Relaxed structures from a DFT study of interstitial Fe at the 90° Shockley partial in Si (Fd-3m)

They can include metastable forms and reference structures, such as a clean host or a free molecule. Learned potentials proposed many of the starting structures, and made any amorphous part.

The defect in the dipole's cell (FeSi576, charge +1, net moment 3 μB), relaxed in r2SCAN:
577
Lattice="18.8433 -18.9121 -0.0004 21.0148 18.9121 -0.0003 0 0 15.3992" pbc="T T T"
Si 23.082 -12.992 0.043
Si 18.671 -12.201 0.041
Si 25.257 -12.161 0.034
Si 11.93 -9.847 0.034
Si 14.169 -9.046 0
Si 9.706 -5.787 0.048
Si 30.719 5.8 0.047
Si 26.256 9.058 0.001
Si 28.495 9.859 0.034
Si 15.172 12.166 0.04
Si 21.755 12.212 0.042
Si 17.344 13.004 0.047
Si 21.007 -16.151 0.105
Si 16.557 -15.347 0.096
Si 16.456 -12.987 0.05
Si 7.475 -6.655 0.054
Si 9.695 -3.371 0.069
Si 31.767 -2.896 0.141
Si 5.067 -2.748 0.111
Si 35.36 2.761 0.111
Si 8.647 2.896 0.128
Si 30.731 3.384 0.068
Si 4.34 3.567 0.103
Si 32.95 6.667 0.053
Si 23.97 12.999 0.051
Si 17.244 15.356 0.104
Si 23.87 15.359 0.096
Si 19.421 16.164 0.106
Si 37.947 -0.391 0.199
Si 2.481 0.403 0.198
Si 4.738 -0.393 0.264
Si 35.691 0.406 0.264
Si 31.354 -0.606 0.521
Si 9.089 0.618 0.533
Si 29.091 -0.571 1.394
Si 11.36 0.628 1.422
Si 15.743 -0.394 1.686
Si 22.412 -0.382 1.749
Si 18.006 0.397 1.748
Si 24.674 0.409 1.689
Si 30.748 -6.793 1.834
Si 24.122 -6.71 1.849
Fe 28.577 -5.214 1.763
Si 26.415 -3.561 1.808
Si 13.148 -3.472 1.822
Si 19.897 -3.539 1.823
Si 28.624 -2.821 1.841
Si 15.448 -2.74 1.815
Si 22.133 -2.731 1.813
Si 18.286 2.746 1.811
Si 24.973 2.754 1.816
Si 11.776 2.91 1.781
Si 27.274 3.484 1.822
Si 13.991 3.595 1.798
Si 20.522 3.552 1.823
Si 14.055 5.934 1.838
Si 15.293 -9.837 1.93
Si 21.94 -9.848 1.915
Si 28.518 -9.81 1.865
Si 17.525 -9.054 1.916
Si 24.141 -9.053 1.903
Si 17.557 -6.691 1.873
Si 13.085 -5.853 1.878
Si 19.79 -5.898 1.863
Si 26.321 -5.935 1.856
Si 20.632 5.911 1.864
Si 27.34 5.865 1.879
Si 16.26 6.702 1.863
Si 22.864 6.702 1.874
Si 9.685 6.787 1.858
Si 16.285 9.046 1.906
Si 22.899 9.065 1.918
Si 11.895 9.801 1.868
Si 25.131 9.848 1.93
Si 18.48 9.854 1.917
Si 17.695 -16.141 2.029
Si 19.892 -15.349 2.022
Si 13.091 -13.015 1.984
Si 19.784 -12.994 1.972
Si 15.319 -12.208 1.969
Si 21.983 -12.201 1.962
Si 10.815 -9.024 1.96
Si 10.827 -6.619 1.961
Si 32.921 -5.971 1.97
Si 6.319 -5.886 1.984
Si 32.867 -3.644 2.044
Si 6.244 -3.514 2.023
Si 34.995 -2.753 2.04
Si 8.465 -2.649 2.03
Si 31.961 2.66 2.028
Si 5.437 2.767 2.038
Si 34.183 3.525 2.022
Si 7.566 3.657 2.04
Si 7.505 5.988 1.966
Si 29.597 6.63 1.961
Si 29.61 9.035 1.96
Si 18.445 12.208 1.964
Si 25.107 12.219 1.97
Si 20.642 13.004 1.973
Si 20.535 15.36 2.023
Si 22.732 16.153 2.029
Si 1.411 -0.399 2.117
Si 39.018 0.411 2.117
Si 34.625 -0.408 2.214
Si 5.805 0.42 2.213
Si 8.085 -0.312 2.393
Si 32.343 0.321 2.392
Si 12.374 -0.304 3.417
Si 28.048 0.311 3.417
Si 25.751 -0.392 3.588
Si 14.668 0.407 3.586
Si 16.55 -3.537 3.746
Si 23.196 -3.526 3.742
Si 18.811 -2.748 3.744
Si 25.417 -2.733 3.734
Si 12.024 -2.646 3.739
Si 19.081 -0.398 3.679
Si 21.337 0.411 3.68
Si 14.998 2.75 3.715
Si 28.402 2.656 3.736
Si 21.609 2.762 3.744
Si 17.22 3.54 3.74
Si 23.87 3.55 3.747
Si 10.773 3.755 3.733
Si 18.636 -9.841 3.847
Si 25.223 -9.827 3.838
Si 27.424 -9.065 3.789
Si 20.851 -9.049 3.836
Si 14.197 -6.666 3.808
Si 20.882 -6.691 3.791
Si 27.405 -6.746 3.796
Si 29.639 -6.053 3.795
Si 16.451 -5.9 3.793
Si 23.097 -5.882 3.787
Si 29.65 -3.715 3.765
Si 17.326 5.896 3.783
Si 23.971 5.913 3.794
Si 10.78 6.06 3.772
Si 12.999 6.737 3.768
Si 19.54 6.7 3.794
Si 26.226 6.677 3.808
Si 13.006 9.057 3.79
Si 19.573 9.058 3.837
Si 15.201 9.833 3.835
Si 21.787 9.852 3.848
Si 16.557 -15.347 3.946
Si 16.456 -12.987 3.9
Si 23.081 -12.993 3.894
Si 18.671 -12.201 3.891
Si 25.254 -12.162 3.885
Si 11.93 -9.847 3.884
Si 14.169 -9.047 3.85
Si 7.475 -6.655 3.903
Si 9.706 -5.787 3.898
Si 9.695 -3.371 3.918
Si 30.731 3.381 3.917
Si 30.719 5.798 3.897
Si 32.95 6.666 3.903
Si 26.256 9.058 3.85
Si 28.495 9.858 3.884
Si 15.175 12.166 3.884
Si 21.755 12.212 3.892
Si 17.346 13.004 3.893
Si 23.97 12.999 3.901
Si 23.87 15.358 3.946
Si 21.006 -16.152 3.955
Si 31.79 -2.884 3.979
Si 5.067 -2.749 3.961
Si 37.947 -0.392 4.048
Si 2.481 0.403 4.049
Si 35.36 2.76 3.961
Si 8.647 2.896 3.978
Si 4.34 3.566 3.953
Si 17.245 15.355 3.956
Si 19.421 16.163 3.957
Si 4.738 -0.393 4.114
Si 35.69 0.405 4.115
Si 31.334 -0.607 4.384
Si 9.089 0.617 4.383
Si 29.064 -0.615 5.276
Si 11.36 0.627 5.272
Si 15.743 -0.394 5.536
Si 24.676 0.409 5.539
Si 22.413 -0.383 5.598
Si 18.006 0.396 5.598
Si 11.776 2.909 5.632
Si 13.99 3.595 5.648
Si 28.519 -9.802 5.717
Si 30.761 -6.796 5.718
Si 17.559 -6.691 5.722
Si 24.16 -6.696 5.715
Si 13.085 -5.853 5.728
Si 19.792 -5.898 5.713
Si 26.36 -5.912 5.706
Si 26.422 -3.578 5.663
Si 13.148 -3.472 5.672
Si 19.897 -3.539 5.672
Si 28.631 -2.89 5.66
Si 15.448 -2.74 5.665
Si 22.132 -2.732 5.664
Si 18.286 2.745 5.661
Si 24.974 2.754 5.666
Si 27.275 3.481 5.671
Si 20.522 3.551 5.673
Si 14.055 5.934 5.689
Si 20.632 5.91 5.714
Si 27.34 5.863 5.727
Si 16.26 6.703 5.712
Si 22.864 6.702 5.724
Si 9.685 6.793 5.708
Si 11.903 9.799 5.71
Si 13.092 -13.015 5.834
Si 19.785 -12.993 5.822
Si 15.319 -12.208 5.819
Si 21.983 -12.2 5.813
Si 15.293 -9.837 5.78
Si 21.944 -9.846 5.766
Si 17.525 -9.054 5.767
Si 10.815 -9.024 5.81
Si 24.14 -9.039 5.757
Si 10.827 -6.619 5.811
Si 32.933 -5.976 5.815
Si 6.319 -5.886 5.834
Si 7.506 5.989 5.817
Si 29.597 6.63 5.81
Si 16.284 9.046 5.755
Si 29.61 9.035 5.81
Si 22.899 9.064 5.767
Si 25.131 9.847 5.78
Si 18.479 9.854 5.767
Si 18.443 12.208 5.813
Si 25.108 12.218 5.819
Si 20.641 13.004 5.822
Si 17.695 -16.141 5.879
Si 19.892 -15.349 5.872
Si 32.861 -3.647 5.896
Si 6.244 -3.514 5.873
Si 34.99 -2.755 5.89
Si 8.465 -2.649 5.88
Si 31.96 2.661 5.879
Si 5.437 2.767 5.888
Si 34.182 3.525 5.872
Si 7.566 3.658 5.89
Si 20.535 15.36 5.873
Si 22.732 16.152 5.879
Si 1.41 -0.4 5.967
Si 39.017 0.411 5.967
Si 34.622 -0.409 6.063
Si 5.805 0.421 6.063
Si 8.085 -0.312 6.243
Si 32.341 0.323 6.242
Si 12.373 -0.304 7.266
Si 28.047 0.32 7.27
Si 25.753 -0.39 7.439
Si 14.667 0.406 7.436
Si 19.082 -0.398 7.529
Si 21.338 0.411 7.53
Si 27.418 -9.051 7.641
Si 20.881 -6.69 7.643
Si 27.424 -6.732 7.623
Si 29.64 -6.047 7.612
Si 16.453 -5.9 7.642
Si 23.094 -5.884 7.633
Si 29.652 -3.744 7.597
Si 16.55 -3.537 7.596
Si 23.197 -3.528 7.593
Si 18.811 -2.749 7.594
Si 25.416 -2.731 7.577
Si 12.024 -2.646 7.589
Si 14.998 2.749 7.565
Si 28.401 2.659 7.589
Si 21.609 2.762 7.594
Si 17.22 3.539 7.589
Si 23.871 3.55 7.597
Si 10.773 3.756 7.582
Si 17.325 5.896 7.632
Si 23.972 5.912 7.644
Si 10.779 6.061 7.621
Si 12.998 6.739 7.617
Si 19.539 6.7 7.643
Si 13.005 9.059 7.641
Si 16.455 -12.988 7.75
Si 23.081 -12.993 7.744
Si 18.671 -12.201 7.741
Si 25.254 -12.161 7.735
Si 11.93 -9.847 7.734
Si 18.637 -9.841 7.696
Si 25.223 -9.828 7.685
Si 14.169 -9.047 7.7
Si 20.851 -9.048 7.686
Si 14.198 -6.666 7.657
Si 9.705 -5.787 7.748
Si 30.719 5.798 7.747
Si 26.227 6.674 7.658
Si 19.572 9.058 7.686
Si 26.256 9.056 7.7
Si 15.201 9.834 7.685
Si 21.787 9.852 7.697
Si 28.495 9.858 7.734
Si 15.176 12.166 7.738
Si 21.756 12.212 7.74
Si 17.347 13.004 7.744
Si 23.97 12.999 7.75
Si 21.006 -16.152 7.805
Si 16.556 -15.347 7.796
Si 7.475 -6.655 7.753
Si 9.695 -3.371 7.768
Si 31.777 -2.882 7.831
Si 5.066 -2.749 7.811
Si 35.359 2.76 7.811
Si 8.647 2.896 7.827
Si 30.73 3.383 7.768
Si 4.339 3.566 7.803
Si 32.95 6.666 7.753
Si 17.243 15.356 7.805
Si 23.869 15.358 7.797
Si 19.42 16.163 7.806
Si 37.946 -0.392 7.898
Si 2.481 0.403 7.898
Si 4.738 -0.393 7.964
Si 35.689 0.405 7.964
Si 31.335 -0.604 8.232
Si 9.089 0.618 8.233
Si 29.065 -0.615 9.122
Si 11.359 0.628 9.121
Si 15.743 -0.394 9.386
Si 22.414 -0.383 9.449
Si 18.006 0.397 9.448
Si 24.676 0.41 9.388
Si 30.746 -6.79 9.539
Si 26.366 -5.922 9.541
Si 26.43 -3.584 9.503
Si 13.148 -3.472 9.521
Si 19.897 -3.539 9.523
Si 28.643 -2.893 9.493
Si 15.448 -2.74 9.515
Si 22.132 -2.732 9.513
Si 18.286 2.746 9.511
Si 24.974 2.754 9.516
Si 11.776 2.91 9.482
Si 27.276 3.482 9.523
Si 13.99 3.595 9.498
Si 20.522 3.552 9.522
Si 14.055 5.934 9.537
Si 15.294 -9.837 9.629
Si 21.944 -9.845 9.615
Si 28.519 -9.8 9.562
Si 17.526 -9.053 9.616
Si 24.14 -9.038 9.604
Si 17.559 -6.69 9.573
Si 24.162 -6.695 9.56
Si 13.085 -5.853 9.577
Si 19.792 -5.898 9.563
Si 20.631 5.911 9.564
Si 27.34 5.863 9.579
Si 16.26 6.702 9.562
Si 22.864 6.701 9.574
Si 9.684 6.796 9.557
Si 16.285 9.045 9.604
Si 22.899 9.064 9.617
Si 11.902 9.806 9.561
Si 25.13 9.848 9.629
Si 18.48 9.854 9.616
Si 17.695 -16.141 9.728
Si 19.892 -15.349 9.722
Si 13.092 -13.014 9.683
Si 19.785 -12.993 9.672
Si 15.319 -12.207 9.669
Si 21.983 -12.199 9.662
Si 10.814 -9.024 9.66
Si 10.827 -6.619 9.66
Si 32.921 -5.978 9.664
Si 6.318 -5.886 9.684
Si 32.86 -3.648 9.741
Si 6.244 -3.514 9.723
Si 34.988 -2.755 9.74
Si 8.465 -2.649 9.73
Si 31.96 2.662 9.729
Si 5.437 2.767 9.738
Si 34.182 3.526 9.722
Si 7.566 3.658 9.74
Si 7.506 5.99 9.666
Si 29.597 6.63 9.66
Si 29.61 9.035 9.66
Si 18.447 12.208 9.661
Si 25.106 12.218 9.669
Si 20.643 13.004 9.671
Si 20.532 15.36 9.724
Si 22.73 16.152 9.73
Si 1.41 -0.4 9.816
Si 39.018 0.411 9.815
Si 34.621 -0.409 9.913
Si 5.804 0.421 9.912
Si 8.085 -0.312 10.092
Si 32.341 0.325 10.09
Si 12.374 -0.304 11.116
Si 28.05 0.31 11.119
Si 25.754 -0.392 11.287
Si 14.667 0.407 11.286
Si 29.634 -6.042 11.436
Si 29.65 -3.739 11.443
Si 16.55 -3.537 11.446
Si 23.199 -3.528 11.441
Si 18.811 -2.748 11.443
Si 25.418 -2.734 11.413
Si 12.024 -2.646 11.438
Si 19.082 -0.397 11.379
Si 21.337 0.412 11.379
Si 28.402 2.654 11.441
Si 14.998 2.751 11.415
Si 21.609 2.762 11.443
Si 17.22 3.54 11.439
Si 23.87 3.55 11.447
Si 10.772 3.757 11.432
Si 18.637 -9.841 11.546
Si 25.223 -9.828 11.532
Si 27.419 -9.051 11.488
Si 14.169 -9.046 11.55
Si 20.852 -9.048 11.535
Si 14.197 -6.666 11.507
Si 20.884 -6.69 11.493
Si 27.42 -6.732 11.47
Si 16.451 -5.9 11.492
Si 23.099 -5.885 11.48
Si 17.325 5.896 11.482
Si 23.971 5.913 11.494
Si 10.779 6.063 11.47
Si 12.999 6.735 11.467
Si 19.539 6.7 11.493
Si 26.226 6.678 11.507
Si 13.007 9.055 11.483
Si 19.572 9.058 11.536
Si 26.256 9.059 11.55
Si 15.202 9.833 11.534
Si 21.787 9.852 11.547
Si 16.557 -15.347 11.645
Si 16.456 -12.987 11.6
Si 23.081 -12.993 11.593
Si 18.671 -12.201 11.59
Si 25.254 -12.161 11.584
Si 11.93 -9.847 11.584
Si 7.475 -6.655 11.603
Si 9.706 -5.787 11.597
Si 9.695 -3.371 11.618
Si 30.73 3.383 11.617
Si 30.719 5.799 11.597
Si 32.95 6.666 11.602
Si 28.495 9.859 11.583
Si 15.184 12.166 11.575
Si 21.754 12.212 11.592
Si 17.352 13.005 11.592
Si 23.97 12.998 11.6
Si 23.87 15.358 11.646
Si 21.006 -16.152 11.655
Si 31.778 -2.884 11.678
Si 5.066 -2.748 11.661
Si 37.948 -0.391 11.747
Si 2.481 0.403 11.748
Si 35.36 2.761 11.66
Si 8.647 2.896 11.677
Si 4.339 3.567 11.652
Si 17.239 15.356 11.656
Si 19.417 16.163 11.658
Si 4.738 -0.393 11.814
Si 35.692 0.406 11.811
Si 31.338 -0.606 12.082
Si 9.09 0.618 12.083
Si 29.069 -0.625 12.975
Si 11.36 0.628 12.971
Si 15.743 -0.394 13.236
Si 24.676 0.408 13.236
Si 30.79 -6.803 13.317
Si 26.424 -3.581 13.346
Si 22.414 -0.382 13.298
Si 18.005 0.397 13.298
Si 11.776 2.909 13.33
Si 13.99 3.597 13.349
Si 28.517 -9.797 13.411
Si 17.557 -6.69 13.422
Si 24.165 -6.697 13.408
Si 13.085 -5.853 13.428
Si 19.789 -5.898 13.41
Si 26.368 -5.914 13.39
Si 13.148 -3.472 13.371
Si 19.898 -3.539 13.372
Si 28.638 -2.909 13.353
Si 15.448 -2.74 13.365
Si 22.134 -2.731 13.36
Si 18.286 2.745 13.361
Si 24.974 2.753 13.366
Si 27.274 3.487 13.368
Si 20.522 3.552 13.372
Si 14.054 5.936 13.39
Si 20.631 5.911 13.414
Si 27.339 5.867 13.427
Si 16.26 6.703 13.412
Si 22.864 6.702 13.424
Si 9.685 6.797 13.408
Si 11.904 9.794 13.409
Si 13.092 -13.013 13.533
Si 19.785 -12.993 13.521
Si 15.319 -12.207 13.519
Si 21.983 -12.199 13.512
Si 15.294 -9.837 13.479
Si 21.945 -9.845 13.464
Si 17.525 -9.053 13.466
Si 10.815 -9.023 13.509
Si 24.141 -9.04 13.452
Si 10.827 -6.619 13.51
Si 32.948 -5.974 13.509
Si 6.319 -5.886 13.533
Si 7.507 5.99 13.514
Si 29.597 6.631 13.51
Si 16.283 9.047 13.455
Si 29.61 9.036 13.509
Si 22.899 9.065 13.467
Si 25.131 9.848 13.48
Si 18.479 9.854 13.467
Si 18.442 12.208 13.514
Si 25.107 12.219 13.519
Si 20.64 13.004 13.523
Si 17.695 -16.141 13.578
Si 19.892 -15.349 13.571
Si 32.851 -3.647 13.593
Si 6.244 -3.514 13.573
Si 34.983 -2.755 13.593
Si 8.465 -2.649 13.58
Si 31.962 2.664 13.579
Si 5.437 2.768 13.588
Si 34.183 3.527 13.572
Si 7.567 3.658 13.589
Si 20.534 15.36 13.572
Si 22.732 16.152 13.579
Si 1.41 -0.399 13.667
Si 39.017 0.411 13.666
Si 34.628 -0.407 13.76
Si 5.805 0.421 13.762
Si 8.085 -0.311 13.942
Si 32.351 0.328 13.932
Si 28.04 0.328 14.948
Si 12.374 -0.304 14.966
Si 25.751 -0.39 15.139
Si 14.668 0.406 15.136
Si 29.704 -6.118 15.233
Si 19.081 -0.397 15.229
Si 21.337 0.412 15.229
Si 27.425 -9.054 15.348
Si 20.876 -6.691 15.34
Si 27.446 -6.733 15.302
Si 16.452 -5.9 15.342
Si 23.088 -5.88 15.315
Si 29.643 -3.775 15.306
Si 16.55 -3.537 15.296
Si 23.198 -3.524 15.291
Si 18.811 -2.748 15.293
Si 25.42 -2.734 15.259
Si 12.024 -2.646 15.288
Si 14.998 2.749 15.264
Si 28.4 2.666 15.286
Si 21.609 2.762 15.293
Si 17.22 3.54 15.289
Si 23.87 3.55 15.296
Si 10.773 3.755 15.281
Si 17.325 5.896 15.332
Si 23.971 5.913 15.343
Si 10.78 6.06 15.319
Si 12.997 6.741 15.319
Si 19.539 6.7 15.343
Si 13.004 9.063 15.343
Si 18.636 -9.842 15.396
Si 25.225 -9.826 15.38
Si 20.851 -9.049 15.383
Si 14.197 -6.666 15.357
Si 26.226 6.677 15.357
Si 19.573 9.058 15.386
Si 15.201 9.833 15.386
Si 21.787 9.852 15.397
